Relaxed surfaces of Ag14Cd10Cs3 (P-3)

Miller indices refer to the conventional cell with roughly a = 5.0 Å, c = 33.3 Å. A slab's termination, or an adsorbate's site, needn't be the most stable one. Unless it was free, the lattice is the bulk crystal's, which may come from another functional.

A (11-20) slab (70 Ag, 50 Cd and 15 Cs atoms), relaxed in r2SCAN+rVV10 with the first 45 atoms held:
135
Lattice="8.7827 0 0 0 33.3558 0 0 0 28.2231" pbc="T T F"
Ag 1.458 5.948 12.416
Ag 4.393 5.948 12.41
Ag 7.322 5.948 12.42
Cd 1.465 24.925 12.427
Cd 4.381 24.925 12.411
Cd 7.328 24.925 12.409
Ag 1.459 32.193 12.416
Ag 4.393 32.193 12.412
Ag 7.322 32.193 12.419
Ag 0 3.55 13.261
Cd 2.928 3.558 13.261
Cd 5.855 3.551 13.261
Cs 2.928 11.882 13.261
Cs 0 16.678 13.261
Cs 5.855 21.474 13.261
Ag 0 29.806 13.261
Cd 2.928 29.805 13.261
Cd 5.855 29.797 13.261
Ag 1.461 1.162 14.102
Ag 4.39 1.162 14.11
Ag 7.323 1.162 14.105
Cd 1.454 8.431 14.113
Cd 4.402 8.431 14.11
Cd 7.318 8.431 14.094
Ag 1.46 27.408 14.102
Ag 4.389 27.408 14.111
Ag 7.324 27.408 14.105
Ag 0.002 5.948 14.946
Cd 2.937 24.925 14.944
Cd 8.772 24.925 14.946
Ag 0.002 32.193 14.947
Ag 2.931 5.948 14.955
Ag 5.85 5.948 14.952
Cd 5.856 24.925 14.962
Ag 2.93 32.193 14.954
Ag 5.851 32.193 14.951
Cd 1.464 3.551 15.796
Ag 4.391 3.55 15.796
Cd 7.319 3.558 15.796
Cs 7.319 11.882 15.796
Cs 4.391 16.678 15.796
Cs 1.464 21.474 15.796
Cd 1.464 29.797 15.796
Ag 4.391 29.806 15.796
Cd 7.319 29.805 15.796
Cs 8.73 5.838 6.038
Cs 5.695 26.43 6.055
Cd 2.903 3.34 8.071
Cd 5.878 3.338 8.069
Cs 3.345 11.259 8.129
Cd 2.922 29.749 8.11
Cd 5.862 29.802 8.155
Ag 0.001 3.285 8.312
Ag 8.77 29.737 8.257
Cd 4.398 7.848 8.734
Cd 1.444 8.061 8.893
Cd 7.291 8.078 8.905
Ag 1.463 27.442 9.01
Ag 1.479 1.032 9.052
Ag 7.307 1.034 9.056
Ag 4.389 1.081 9.071
Ag 4.388 27.474 9.139
Ag 7.31 27.454 9.1
Cd 2.935 25.094 9.701
Cd 8.771 25.098 9.71
Ag 2.909 5.741 9.843
Ag 5.867 5.728 9.841
Cd 5.855 24.999 9.791
Ag 0.003 32.137 9.844
Ag 2.941 32.126 9.829
Ag 5.842 32.143 9.844
Ag 8.773 5.77 9.861
Cs 4.364 16.486 10.245
Cs 1.435 21.646 10.349
Cs 7.621 11.728 10.396
Ag 4.387 3.486 10.74
Cd 1.48 29.811 10.711
Cd 7.311 29.831 10.741
Cd 1.479 3.479 10.753
Cd 7.303 3.473 10.754
Ag 4.391 29.839 10.764
Cd 0.013 8.367 11.527
Cd 2.936 8.411 11.453
Cd 5.825 8.43 11.49
Ag 0 1.126 11.571
Ag 2.933 1.122 11.568
Ag 5.847 1.128 11.571
Ag 0.008 27.429 11.619
Ag 2.918 27.426 11.613
Ag 5.853 27.426 11.619
Ag 2.935 1.2 16.6
Ag 5.851 1.205 16.599
Ag 8.781 1.186 16.595
Ag 2.935 27.431 16.608
Ag 5.852 27.419 16.614
Ag 8.78 27.406 16.612
Cd 0.017 8.433 16.727
Cd 5.847 8.424 16.728
Cd 2.932 8.454 16.701
Ag 1.476 5.915 17.421
Ag 4.395 5.885 17.419
Ag 7.318 5.912 17.414
Ag 1.47 32.197 17.421
Ag 4.392 32.183 17.423
Ag 7.313 32.198 17.423
Cd 1.466 24.926 17.54
Cd 4.392 24.923 17.525
Cd 7.317 24.861 17.528
Ag 0.005 29.869 18.347
Ag 0.002 3.564 18.37
Cd 2.897 3.571 18.521
Cd 2.888 29.89 18.525
Cd 5.883 29.894 18.518
Cd 5.893 3.587 18.553
Cs 8.751 16.752 18.811
Cs 2.889 11.747 18.883
Ag 1.443 1.239 19.091
Ag 7.342 1.242 19.093
Ag 4.395 1.26 19.084
Ag 1.453 27.549 19.085
Ag 4.38 27.589 19.077
Ag 7.344 27.58 19.071
Cd 1.449 8.322 19.418
Cd 4.399 8.361 19.38
Cd 7.338 8.435 19.383
Cs 5.697 21.883 19.591
Ag 8.772 5.93 19.842
Ag 0.001 32.282 19.818
Ag 2.932 32.365 19.849
Ag 5.856 32.366 19.848
Ag 2.944 5.982 19.883
Ag 5.881 6.031 19.876
Cd 2.933 25.339 20.125
Cd 8.773 25.309 20.117
Cd 5.863 25.5 20.213

A (2-1-11) slab (70 Ag, 50 Cd and 15 Cs atoms), relaxed in r2SCAN+rVV10 with the first 47 atoms held:
135
Lattice="8.7827 0 0 4.3914 33.4521 0 0 0 28.4821" pbc="T T F"
Ag 5.851 31.973 12.047
Ag 8.784 31.973 12.042
Ag 11.713 31.972 12.05
Cs 10.246 21.22 12.076
Ag 1.458 5.61 12.586
Ag 4.393 5.611 12.58
Ag 7.322 5.61 12.589
Ag 4.391 29.528 12.708
Cd 7.319 29.527 12.708
Cd 10.246 29.519 12.707
Cd 2.928 3.164 13.247
Cd 5.855 3.157 13.246
Ag 8.783 3.156 13.246
Ag 5.852 27.073 13.365
Ag 8.781 27.073 13.374
Ag 11.716 27.073 13.368
Ag 1.461 0.711 13.904
Ag 4.39 0.71 13.912
Ag 7.323 0.711 13.907
Cs 2.928 11.464 13.878
Cd 4.381 24.533 14.019
Cd 7.328 24.533 14.017
Cd 10.248 24.532 14.035
Cs 8.783 16.246 14.241
Cd 7.318 7.96 14.447
Cd 1.454 7.958 14.466
Cd 4.402 7.958 14.463
Cs 5.855 21.027 14.605
Ag 4.393 31.781 14.57
Ag 7.322 31.78 14.578
Ag 10.242 31.78 14.575
Ag 2.931 5.418 15.117
Ag 5.85 5.418 15.114
Ag 8.785 5.419 15.108
Cd 5.855 29.327 15.235
Ag 8.783 29.336 15.236
Cd 11.71 29.335 15.236
Cd 1.464 2.964 15.774
Ag 4.391 2.964 15.774
Cd 7.319 2.972 15.775
Ag 4.389 26.88 15.902
Ag 7.324 26.881 15.896
Ag 10.243 26.881 15.893
Ag 2.932 0.519 16.435
Ag 5.853 0.519 16.432
Ag 8.781 0.518 16.44
Cs 7.319 11.272 16.406
Cs 4.282 6.245 6.165
Cd 2.909 3.277 8.091
Cd 5.873 3.288 8.082
Ag 8.783 3.335 8.256
Ag 5.841 27.449 8.446
Ag 11.684 27.408 8.446
Ag 8.791 27.495 8.487
Cs 9.065 17.047 8.575
Cd 10.227 24.97 8.747
Cd 7.331 25.069 8.735
Cd 4.38 25.046 8.766
Ag 1.451 0.977 8.904
Ag 4.392 0.98 8.923
Ag 7.328 0.981 8.904
Cs 5.781 21.609 8.999
Cd 7.305 7.826 9.066
Cd 1.472 7.98 9.195
Cd 4.406 8.103 9.368
Ag 4.387 32.114 9.571
Ag 7.323 32.123 9.559
Ag 10.243 32.121 9.558
Ag 2.946 5.643 9.973
Ag 5.827 5.614 9.985
Ag 8.797 5.636 10.015
Cd 5.883 29.747 9.988
Cd 11.676 29.734 9.961
Ag 8.782 29.744 10.137
Cs 7.492 11.349 10.168
Cd 1.484 3.31 10.727
Ag 4.388 3.3 10.746
Cd 7.305 3.307 10.727
Ag 4.387 27.338 10.909
Ag 7.309 27.311 10.904
Ag 10.245 27.311 10.911
Ag 2.929 0.896 11.403
Ag 5.854 0.895 11.402
Ag 8.782 0.899 11.419
Cs 4.572 16.29 11.43
Cd 5.851 24.721 11.43
Cd 8.768 24.743 11.409
Cd 11.717 24.748 11.401
Cd 8.781 8.108 11.84
Cd 2.911 8.114 11.88
Cd 5.868 8.16 11.898
Cd 11.697 24.331 16.584
Cd 5.872 24.377 16.602
Cd 8.784 24.383 16.642
Cd 5.848 7.743 17.081
Cd 8.797 7.748 17.073
Cd 2.931 7.77 17.053
Cs 4.211 16.202 17.052
Ag 5.853 31.595 17.079
Ag 8.783 31.593 17.063
Ag 11.712 31.596 17.08
Ag 1.473 5.18 17.578
Ag 4.396 5.154 17.573
Ag 7.32 5.18 17.571
Ag 4.395 29.192 17.736
Cd 7.299 29.181 17.755
Cd 10.26 29.184 17.755
Ag 8.783 2.747 18.345
Cs 10.074 21.142 18.314
Cd 2.9 2.744 18.494
Cd 5.889 2.758 18.521
Ag 5.837 26.848 18.51
Ag 8.768 26.855 18.467
Ag 11.739 26.878 18.497
Ag 1.46 0.369 18.923
Ag 4.396 0.378 18.911
Ag 7.323 0.371 18.924
Cd 4.377 24.388 19.114
Cd 7.311 24.511 19.287
Cd 10.261 24.665 19.416
Cs 3.002 10.882 19.483
Ag 4.391 31.512 19.559
Ag 7.332 31.515 19.578
Ag 10.237 31.51 19.578
Cd 1.451 7.422 19.747
Cd 4.403 7.445 19.716
Cd 7.338 7.521 19.735
Cs 8.501 15.445 19.907
Ag 2.942 5.043 20.036
Ag 8.775 4.997 19.995
Ag 5.882 5.083 20.036
Ag 8.782 29.156 20.226
Cd 5.874 29.215 20.391
Cd 11.692 29.204 20.4
Cs 4.501 26.247 22.317

A (11-22) slab (70 Ag, 50 Cd and 15 Cs atoms), relaxed in r2SCAN+rVV10 with the first 53 atoms held:
135
Lattice="8.7827 0 0 0 33.7391 0 0 0 27.9689" pbc="T T F"
Cd 1.465 25.278 11.921
Cd 4.381 25.276 11.905
Cd 7.328 25.276 11.903
Ag 0 30.229 12.011
Cd 2.928 30.228 12.012
Cd 5.855 30.221 12.013
Ag 1.461 1.276 12.135
Ag 4.39 1.277 12.143
Ag 7.323 1.276 12.138
Ag 0.002 6.134 12.25
Cs 7.319 12.128 12.199
Ag 2.931 6.135 12.259
Ag 5.85 6.134 12.256
Ag 1.46 27.985 13.203
Ag 4.389 27.987 13.212
Ag 7.324 27.986 13.206
Cs 5.855 21.992 13.264
Ag 0.002 32.843 13.32
Ag 2.93 32.844 13.327
Ag 5.851 32.844 13.324
Cd 7.319 3.899 13.45
Cd 1.464 3.892 13.451
Ag 4.391 3.891 13.451
Cd 2.926 8.842 13.541
Cd 0.011 8.844 13.557
Cd 5.846 8.845 13.56
Cs 0 17.251 13.984
Cd 2.937 25.657 14.409
Cd 5.856 25.659 14.427
Cd 8.772 25.657 14.411
Cd 1.464 30.602 14.519
Ag 4.391 30.61 14.518
Cd 7.319 30.609 14.518
Ag 2.932 1.657 14.645
Ag 5.853 1.657 14.642
Ag 8.781 1.658 14.649
Cs 2.928 12.509 14.705
Ag 1.458 6.516 14.762
Ag 4.393 6.515 14.757
Ag 7.322 6.516 14.766
Ag 2.933 28.367 15.713
Ag 5.852 28.366 15.71
Ag 8.781 28.368 15.719
Cs 1.464 22.373 15.77
Ag 1.459 33.225 15.831
Ag 4.393 33.224 15.826
Ag 7.322 33.225 15.834
Ag 0 4.272 15.957
Cd 2.928 4.28 15.956
Cd 5.855 4.273 15.957
Cd 7.318 9.223 16.048
Cd 1.454 9.226 16.066
Cd 4.402 9.225 16.064
Cs 5.399 25.764 5.545
Ag 1.461 27.182 8.315
Cd 1.475 2.986 8.354
Cd 7.307 2.995 8.354
Cd 2.919 7.524 8.37
Cs 8.643 15.92 8.412
Ag 7.293 27.14 8.379
Ag 4.39 27.289 8.437
Ag 4.392 3.027 8.517
Cd 0.009 7.713 8.46
Cd 5.85 7.703 8.451
Ag 2.935 32.067 8.465
Ag 5.843 32.067 8.461
Ag 8.777 32.061 8.479
Cs 3.163 11.192 8.582
Cd 0.003 24.929 9.227
Cd 2.958 24.945 9.159
Cd 5.848 24.833 9.321
Cd 1.491 29.788 9.279
Cd 7.28 29.776 9.256
Ag 4.39 29.854 9.465
Ag 2.931 0.866 9.6
Ag 5.853 0.865 9.598
Ag 8.78 0.875 9.621
Ag 7.326 5.606 9.732
Ag 1.442 5.579 9.757
Ag 4.407 5.604 9.767
Cs 1.488 21.652 10.324
Ag 0.003 27.682 10.757
Ag 2.904 27.652 10.779
Ag 5.863 27.655 10.792
Ag 1.459 32.46 10.863
Ag 4.392 32.473 10.863
Ag 7.32 32.457 10.864
Cd 2.917 3.465 10.957
Cd 5.873 3.465 10.956
Ag 8.777 3.469 10.973
Cd 4.393 8.446 10.997
Cd 7.317 8.432 10.985
Cd 1.468 8.484 10.989
Cs 4.299 16.795 11.212
Cs 4.483 17.706 16.756
Cd 7.315 26.017 16.98
Cd 1.465 26.069 16.984
Cd 4.389 26.056 16.972
Ag 0.005 31.032 16.996
Cd 2.909 31.036 17.013
Cd 5.866 31.037 17.012
Ag 1.463 2.044 17.105
Ag 4.391 2.028 17.106
Ag 7.324 2.041 17.105
Ag 2.92 6.846 17.177
Ag 5.879 6.849 17.19
Ag 8.779 6.819 17.212
Cs 7.295 12.849 17.645
Ag 1.457 28.895 18.237
Ag 4.376 28.897 18.201
Ag 7.341 28.922 18.212
Ag 0.003 33.626 18.348
Ag 2.929 33.636 18.371
Ag 5.852 33.635 18.369
Ag 4.393 4.647 18.504
Cd 2.935 9.668 18.648
Cd 1.503 4.726 18.713
Cd 7.292 4.713 18.69
Cd 8.78 9.572 18.741
Cd 5.824 9.556 18.81
Cs 5.62 23.309 19.387
Ag 0.006 2.44 19.49
Ag 2.939 2.434 19.507
Ag 5.847 2.434 19.504
Ag 4.392 7.212 19.532
Cd 2.933 26.798 19.518
Cd 8.774 26.788 19.509
Ag 4.391 31.474 19.451
Ag 1.489 7.361 19.59
Cs 0.14 18.581 19.557
Cd 5.863 26.977 19.599
Cd 1.476 31.507 19.615
Cd 7.308 31.515 19.615
Ag 7.322 7.319 19.653
Cs 3.384 8.737 22.424

A (11-23) slab (70 Ag, 50 Cd and 15 Cs atoms), relaxed in r2SCAN+rVV10 with the first 53 atoms held:
135
Lattice="8.7827 0 0 -4.3914 34.2121 0 0 0 28.5652" pbc="T T F"
Cs 5.855 22.063 12.068
Ag 0.002 6.174 12.218
Ag 2.931 6.176 12.228
Ag 5.85 6.175 12.224
Ag 1.461 1.32 12.46
Ag 4.39 1.322 12.467
Ag 7.323 1.321 12.463
Cd -1.464 30.75 12.687
Cd 1.464 30.743 12.689
Ag 4.391 30.751 12.687
Cd -0.011 25.803 12.944
Cd 2.937 25.802 12.942
Cd -2.926 25.806 12.96
Cs 0 17.388 13.134
Cd 0.011 8.973 13.324
Cd 2.926 8.969 13.308
Cd 5.846 8.973 13.326
Cd 1.464 4.026 13.58
Ag 4.391 4.025 13.58
Cd 7.319 4.033 13.579
Ag -1.461 33.455 13.808
Ag 1.459 33.455 13.805
Ag 4.393 33.454 13.8
Ag -2.931 28.6 14.04
Ag -0.002 28.602 14.049
Ag 2.933 28.601 14.043
Cs 2.928 12.712 14.2
Cs 1.464 22.627 14.54
Ag 1.458 6.739 14.696
Ag 4.393 6.737 14.69
Ag 7.322 6.739 14.7
Ag -0.002 1.886 14.939
Ag 2.932 1.885 14.935
Ag 5.853 1.884 14.932
Cd -2.928 31.306 15.161
Ag 0 31.314 15.159
Cd 2.928 31.313 15.159
Cd -1.454 26.366 15.414
Cd 1.465 26.37 15.431
Cd 4.381 26.367 15.416
Cs 4.391 17.952 15.606
Cd 1.454 9.537 15.798
Cd 4.402 9.536 15.796
Cd 7.318 9.533 15.78
Ag 0 4.589 16.052
Cd 2.928 4.597 16.051
Cd 5.855 4.59 16.052
Ag -2.932 34.018 16.277
Ag 0.002 34.017 16.272
Ag 2.93 34.019 16.28
Ag -1.458 29.164 16.515
Ag 1.46 29.164 16.512
Ag 4.389 29.166 16.521
Cs 0.967 25.575 6.674
Cs -0.278 15.256 7.415
Cs 3.293 10.874 8.021
Cd 2.917 7.246 8.242
Cd 5.848 7.437 8.3
Cd 0.011 7.458 8.312
Cd 1.475 2.738 8.568
Cd 7.307 2.738 8.563
Ag 4.392 2.791 8.727
Ag -1.457 32.296 9.032
Ag 1.453 32.295 9.028
Ag 4.385 32.286 9.047
Ag 2.904 27.33 9.318
Ag -2.927 27.366 9.262
Ag -0.003 27.489 9.364
Ag 7.327 5.443 9.735
Ag 1.439 5.43 9.78
Ag 4.408 5.455 9.788
Ag -0.002 0.719 9.979
Ag 2.931 0.712 9.96
Ag 5.852 0.709 9.958
Cd -2.9 30.067 9.98
Cd 2.887 30.051 9.956
Cs 4.185 16.484 10.21
Ag -0.001 30.154 10.173
Cd -1.436 25.181 10.264
Cd 4.397 25.169 10.316
Cd 1.457 25.105 10.44
Cd 7.315 8.305 10.785
Cd 1.471 8.445 10.773
Cd 4.391 8.392 10.793
Ag -0.005 3.413 11.14
Cd 2.917 3.411 11.125
Cd 5.874 3.41 11.124
Cs -1.318 11.975 11.375
Ag -2.933 32.887 11.383
Ag 0 32.896 11.381
Ag 2.928 32.883 11.385
Ag 4.394 28.108 11.626
Ag -1.487 28.082 11.653
Ag 1.473 28.087 11.663
Cs -1.478 13.243 16.985
Ag -0.002 7.225 17.118
Ag 2.92 7.248 17.081
Ag 5.878 7.253 17.092
Ag 4.392 2.438 17.36
Ag 7.324 2.449 17.359
Ag 1.463 2.453 17.358
Cs 5.703 23.398 17.542
Cd -1.484 31.928 17.615
Cd 1.474 31.928 17.614
Ag 4.398 31.924 17.598
Cd 0.003 26.938 17.958
Cd 2.921 26.915 17.963
Cd -2.922 27.053 17.954
Cd 2.934 10.193 18.317
Cd -0.003 10.101 18.443
Cd 5.823 10.089 18.503
Ag 4.393 5.158 18.564
Cs 0.168 19.033 18.582
Cd 7.292 5.242 18.749
Ag 0.003 0.398 18.759
Ag 2.931 0.41 18.78
Ag 5.851 0.407 18.78
Cd 1.505 5.259 18.774
Ag -0.02 29.882 18.947
Ag -2.935 29.897 19.011
Ag 2.953 29.909 18.956
Ag 4.392 7.797 19.4
Ag 1.494 7.959 19.447
Ag 7.32 7.918 19.507
Ag 0.007 3.032 19.704
Ag 2.939 3.026 19.723
Ag 5.848 3.025 19.719
Ag -0.001 32.541 20.016
Cd -2.915 32.597 20.181
Cd 2.917 32.595 20.175
Cd -1.454 27.894 20.442
Cd 4.378 27.882 20.433
Cd 1.472 28.133 20.527
Cs 1.319 24.533 20.743
Cs 3.427 9.701 22.091

A (01-11) slab (42 Ag, 30 Cd and 9 Cs atoms), relaxed in r2SCAN+rVV10 with the first 34 atoms held:
81
Lattice="5.0707 0 0 -2.5353 33.6437 0 0 0 30.1725" pbc="T T F"
Cd 0.852 9.316 12.544
Cd 2.535 30.887 12.647
Ag 4.226 6.853 12.864
Cs 0 17.682 12.909
Ag 0.844 28.51 12.955
Cd 2.535 4.476 13.171
Cd -0.852 26.048 13.275
Ag 0.842 2.108 13.486
Ag 1.691 33.447 13.791
Cd 3.385 9.504 13.975
Cd 0 31.071 14.099
Ag 1.685 7.043 14.308
Ag -1.695 28.702 14.415
Ag 0 4.666 14.623
Cd 1.702 26.24 14.734
Ag 3.384 2.299 14.936
Cs 2.535 13.118 14.987
Cs 0 22.818 15.186
Ag -0.849 33.637 15.236
Cd 0.834 9.697 15.438
Ag 2.535 31.27 15.55
Ag 4.23 7.234 15.758
Ag 0.85 28.893 15.865
Cd 2.535 4.865 16.073
Cd -0.85 26.432 16.197
Ag 0.845 2.489 16.381
Ag 4.229 0.185 16.687
Cd 3.387 9.889 16.898
Cd 0 31.46 17.001
Ag 1.691 7.426 17.218
Cs 2.535 18.255 17.263
Ag -1.691 29.083 17.308
Cd 0 5.049 17.525
Cd 1.683 26.621 17.629
Cs -0.28 29.397 7.17
Cd 3.28 8.323 8.224
Ag 1.609 6.079 8.623
Cd -0.056 3.764 8.747
Ag 3.33 1.49 9.257
Cd 0.755 8.642 9.523
Ag -0.891 32.837 9.555
Cd 2.458 30.57 9.652
Ag 4.174 6.278 9.981
Cs 0.777 12.263 10.05
Ag 2.487 3.991 10.213
Cd -0.825 26.093 10.209
Ag 1.017 28.173 10.151
Ag 0.807 1.682 10.565
Ag 1.647 33.036 10.884
Cd 3.352 9.19 11.078
Ag -0.003 30.674 11.121
Ag 1.698 6.629 11.463
Ag -1.638 28.427 11.517
Cd 1.723 25.862 11.721
Cd -0.002 4.243 11.753
Ag 3.359 1.911 12.071
Ag -0.859 33.237 12.37
Ag 3.394 2.7 17.803
Ag 1.713 0.383 18.102
Cd 2.538 31.696 18.42
Cd 0.814 10.079 18.452
Ag 4.175 7.513 18.655
Ag 0.839 29.314 18.71
Ag 2.539 5.266 19.051
Cd -0.812 26.763 19.094
Ag 0.889 2.903 19.289
Ag 4.265 0.613 19.609
Ag 1.52 7.768 20.023
Cd 3.362 9.848 19.967
Ag 0.05 31.949 19.96
Cs 1.9 23.674 20.191
Ag -1.639 29.664 20.193
Cd 0.076 5.371 20.517
Ag 3.427 3.102 20.617
Cd 1.777 27.302 20.648
Ag 1.742 0.807 20.916
Cd 2.593 32.177 21.427
Ag 0.926 29.863 21.552
Cd -0.749 27.621 21.953
Cs -0.208 18.973 22.094
Cs 2.805 6.514 23.002

A (02-21) slab (70 Ag, 50 Cd and 15 Cs atoms), relaxed in r2SCAN+rVV10 with the first 56 atoms held:
135
Lattice="5.0707 0 0 -2.5353 66.8561 0 0 0 29.1539" pbc="T T F"
Ag 3.384 35.021 12.311
Ag 1.686 32.701 12.461
Cd 0.852 8.894 12.572
Ag 0 30.318 12.619
Ag 4.226 6.416 12.731
Ag 3.386 27.926 12.779
Cd 2.535 4.024 12.883
Ag 0.842 1.641 13.043
Cd 1.686 25.448 12.95
Cs 2.535 45.813 13.066
Ag 1.691 66.177 13.197
Cd 0.834 42.37 13.294
Cd 0 63.786 13.35
Cs 0 17.219 13.481
Ag -0.841 39.892 13.453
Ag -1.695 61.402 13.51
Cd 2.535 37.508 13.613
Cd 1.702 58.924 13.669
Ag 0.845 35.117 13.766
Ag -0.842 32.797 13.92
Cs 0 55.48 13.897
Cd 3.385 8.989 14.013
Cd 2.535 30.413 14.08
Ag 1.685 6.512 14.184
Ag 0.844 28.021 14.232
Ag 0 4.119 14.344
Cd -0.852 25.543 14.391
Ag 3.384 1.737 14.502
Ag -0.849 66.273 14.652
Cd 3.387 42.467 14.763
Ag 2.535 63.89 14.81
Ag 1.691 39.988 14.922
Ag 0.85 61.498 14.97
Cd 0 37.596 15.074
Cd -0.85 59.021 15.141
Ag 3.377 35.213 15.234
Cs 2.535 12.53 15.257
Ag 1.691 32.893 15.388
Cd 0.834 9.086 15.485
Cd 0 30.502 15.541
Ag 4.23 6.608 15.643
Ag 3.376 28.118 15.701
Cs 2.535 50.791 15.672
Cd 2.535 4.224 15.804
Cd 1.702 25.64 15.86
Ag 0.845 1.833 15.957
Cs 0 22.196 16.088
Ag 1.694 66.369 16.111
Cd 0.85 42.561 16.204
Cd 0 63.986 16.271
Ag -0.85 40.084 16.375
Ag -1.691 61.594 16.423
Ag 2.535 37.692 16.535
Cd 1.683 59.115 16.582
Ag 0.849 35.309 16.693
Ag -0.849 32.989 16.843
Cs -0.261 62.569 6.34
Cd 3.285 8.193 8.194
Cd -0.053 3.613 8.418
Ag 1.612 5.93 8.447
Ag 3.335 1.315 8.778
Cd 2.469 63.592 8.888
Ag -0.885 65.861 8.926
Cd -0.818 59.109 9.128
Ag 1.027 61.179 9.262
Cd 0.759 8.427 9.515
Ag 4.177 6.038 9.816
Ag 2.49 3.744 9.898
Ag 0.812 1.419 10.098
Cs 0.768 12.008 10.284
Ag 1.652 65.975 10.263
Cs 1.768 22.792 10.382
Cd 0.795 41.833 10.371
Ag 0.001 63.607 10.361
Cd 2.516 37.213 10.602
Ag -0.912 39.583 10.635
Cd 1.738 58.76 10.633
Ag -1.62 61.343 10.619
Cs -0.003 50.756 10.835
Ag 0.85 34.899 10.954
Cd 3.352 8.866 11.1
Cd 2.539 30.228 11.103
Ag -0.859 32.58 11.131
Ag 1.699 6.287 11.318
Cd -0.822 25.586 11.39
Ag 0.879 27.891 11.438
Cd -0.001 3.889 11.452
Ag 3.361 1.543 11.617
Cd 3.337 42.157 11.702
Ag -0.855 66.07 11.763
Cd 2.524 63.729 11.898
Ag -0.018 37.345 12.043
Ag 1.668 39.667 11.989
Ag 0.867 61.329 12.102
Cd -0.829 58.863 12.168
Cd 3.364 9.145 16.987
Ag 1.668 6.679 17.052
Ag 2.553 30.666 17.112
Ag 0.867 28.344 17.164
Cd 0.011 4.279 17.256
Ag 3.389 1.938 17.391
Cd -0.801 25.853 17.451
Ag -0.826 66.466 17.538
Ag 1.657 40.12 17.716
Cd 2.536 64.121 17.702
Cd 3.362 42.422 17.76
Ag 0.837 61.726 17.835
Ag 3.394 35.43 18.023
Cd -0.004 37.782 18.051
Cd -0.815 59.152 18.052
Ag 1.686 33.112 18.2
Cs 2.54 17.218 18.312
Ag 4.155 6.664 18.534
Cd 0.797 9.247 18.521
Ag 3.448 28.427 18.519
Cd 0.019 30.797 18.552
Ag 2.534 4.401 18.794
Cd 1.74 26.178 18.781
Ag 0.882 2.033 18.892
Cs 0.799 45.228 18.858
Cs 1.851 55.962 18.919
Ag 1.723 66.589 19.058
Ag -1.644 61.97 19.338
Ag 0.045 64.263 19.257
Cd 1.771 59.577 19.634
Ag 1.507 6.829 19.892
Cd 3.354 8.897 20.027
Ag 3.419 2.147 20.229
Cd 0.066 4.415 20.268
Cs -0.343 50.654 20.391
Ag -0.8 66.692 20.377
Ag 0.923 62.075 20.707
Cd 2.587 64.394 20.737
Cd -0.757 59.819 20.961
Cs 2.799 5.448 22.814

A (10-11) slab (42 Ag, 30 Cd and 9 Cs atoms), relaxed in r2SCAN+rVV10 with the first 40 atoms held:
81
Lattice="5.0707 0 0 2.5353 33.6437 0 0 0 31.092" pbc="T T F"
Cs 2.535 20.335 12.544
Ag 6.764 31.154 12.489
Ag 3.38 33.459 12.791
Cd 4.237 23.756 12.993
Cd 2.535 2.191 13.108
Ag 5.912 26.218 13.322
Ag 4.23 4.56 13.416
Cs 5.071 15.389 13.369
Cd 2.535 28.587 13.63
Cd 0.834 7.022 13.745
Ag 4.226 30.962 13.947
Cs 2.535 10.443 14.194
Ag 5.912 33.267 14.249
Cd 6.756 23.564 14.456
Cd 5.071 1.992 14.558
Ag 3.386 26.027 14.772
Ag 1.691 4.368 14.876
Ag 5.071 28.404 15.083
Cd 3.387 6.829 15.204
Ag 6.757 30.772 15.393
Ag 3.384 33.076 15.699
Cd 4.219 23.375 15.887
Ag 2.535 1.8 16.009
Ag 5.915 25.837 16.216
Ag 4.22 4.178 16.32
Cd 2.535 28.212 16.534
Cd 0.85 6.641 16.636
Ag 4.229 30.581 16.843
Cs 5.071 19.761 16.898
Ag 5.915 32.886 17.145
Cd 6.772 23.183 17.347
Cd 5.071 1.617 17.462
Cs 2.535 14.816 17.723
Ag 3.376 25.645 17.676
Ag 1.695 3.987 17.77
Cd 5.071 28.014 17.984
Cd 3.369 6.448 18.099
Ag 6.761 30.389 18.301
Cs 5.071 9.87 18.548
Ag 3.377 32.694 18.603
Cs 6.735 24.959 7.201
Cd 6.327 28.682 8.402
Cd 3.981 30.24 8.538
Ag 3.799 27.27 9.072
Ag 6.622 31.413 9.587
Ag 0.804 0.08 9.953
Cd 4.243 24.494 10.046
Cd 2.485 2.46 10.1
Ag 6.154 26.626 10.409
Ag 4.135 4.773 10.581
Cd 0.784 7.018 10.759
Ag 2.586 29.032 10.855
Ag 4.213 31.352 11.092
Ag 5.904 33.62 11.286
Cd 6.78 24.006 11.441
Ag 5.032 2.299 11.533
Ag 1.641 4.598 11.925
Ag 3.445 26.467 11.938
Cd 3.323 7.092 12.12
Cd 5.11 28.805 12.082
Cd 2.538 1.383 18.919
Cd 4.261 23.08 18.944
Ag 5.946 25.563 19.148
Ag 4.228 3.781 19.176
Cd 0.78 6.218 19.542
Ag 2.602 27.826 19.497
Ag 4.273 30.179 19.79
Ag 5.873 32.483 20.109
Ag 5.059 1.192 20.379
Cd 6.813 23.148 20.357
Ag 3.461 25.388 20.527
Ag 1.693 3.486 20.684
Cd 5.158 27.666 20.995
Cd 3.196 5.96 21.101
Ag 6.862 29.973 21.081
Ag 3.288 32.364 21.387
Cd 2.534 0.911 21.968
Ag 4.222 3.268 21.971
Cd 0.597 5.618 22.417
Cs 4.84 30.556 23.788
Cs 2.383 3.597 24.802
